Relaxed surfaces of NbTe2 (P63/mmc)

Miller indices refer to the conventional cell with roughly a = 3.7 Å, c = 14.0 Å. A slab's termination, or an adsorbate's site, needn't be the most stable one. Unless it was free, the lattice is the bulk crystal's, which may come from another functional.

A (0001) slab (2 Nb and 4 Te atoms, net moment 1.8 μB), relaxed in r2SCAN+D4:
6
Lattice="3.7104 0 0 -1.8552 3.2133 0 0 0 25.5388" pbc="T T F"
Te 1.855 1.071 7.391
Nb 0 2.142 9.22
Te 1.855 1.071 11.039
Te 0 2.142 14.5
Nb 1.855 1.071 16.319
Te 0 2.142 18.148
